Relaxed point defects in Ga3AsSeTe2 (Cm)

Each is one defect in a periodic cell, named by the atoms that it adds and removes. Nearby atoms may have rearranged, and its site needn't be the most stable one. Unless it was free, the lattice is the bulk crystal's, which may come from another functional.

One Se vacancy (As9Ga27Se8Te18, net moment 0.4 μB), relaxed in r2SCAN+rVV10:
62
Lattice="0 -12.032 0 -7.8348 6.016 7.0306 -4.4136 -18.048 -14.0069" pbc="T T T"
Te -5.943 -26.078 -11.607
Te -5.943 -22.05 -11.607
Te -5.966 -18.048 -11.607
Ga -5.06 -24.064 -10.169
Ga -5.024 -20.042 -10.178
Ga -5.024 -16.054 -10.178
Ga -8.851 -20.049 -8.563
Ga -8.851 -16.047 -8.563
Ga -8.865 -24.064 -8.541
As -6.404 -20.06 -8.144
As -6.404 -16.037 -8.144
As -6.423 -12.032 -8.127
Ga -5.675 -18.048 -6.923
Ga -5.757 -14.042 -6.842
Ga -5.757 -10.023 -6.842
Te -3.162 -18.048 -6.353
Te -9.981 -20.103 -6.272
Te -9.981 -15.993 -6.272
Te -3.251 -14.046 -6.281
Te -10.032 -12.032 -6.268
Te -3.251 -10.018 -6.281
Te -7.136 -18.048 -4.682
Te -6.848 -13.837 -4.453
Te -6.848 -10.227 -4.453
Ga -6.229 -16.048 -3.236
Ga -6.229 -8.016 -3.236
Se -10.471 -18.048 -2.961
Se -3.82 -16.144 -3.013
Se -10.426 -14.05 -2.997
Se -10.426 -10.014 -2.997
Se -3.82 -7.92 -3.013
Ga -5.119 -12.032 -2.775
Ga -3.585 -13.944 -1.802
Ga -3.585 -10.12 -1.802
Ga -9.796 -12.032 -1.606
Ga -9.958 -16.038 -1.541
Ga -9.958 -8.026 -1.541
Ga -3.344 -6.016 -1.54
As -7.314 -12.032 -1.223
As -1.055 -10.046 -1.211
As -1.055 -1.986 -1.211
As -7.533 -8.034 -1.143
As -0.896 -6.016 -1.133
As -7.533 -3.998 -1.143
Ga -0.267 -12.032 0.017
Ga -0.224 -8.076 0.047
Ga -0.224 -3.956 0.047
Ga -6.84 -10.053 0.138
Ga -6.909 -6.016 0.11
Ga -6.84 -1.98 0.138
Te -4.343 -9.917 0.695
Te -4.343 -2.115 0.695
Te -4.431 -6.016 0.782
Te -8.254 -10.021 2.409
Te -8.291 -6.016 2.419
Te -8.254 -2.011 2.409
Ga -7.398 -8.016 3.88
Ga -7.398 -4.016 3.88
Ga -7.38 0 3.85
Se -4.961 -8.018 4.033
Se -4.961 -4.014 4.033
Se -4.946 0 4.017
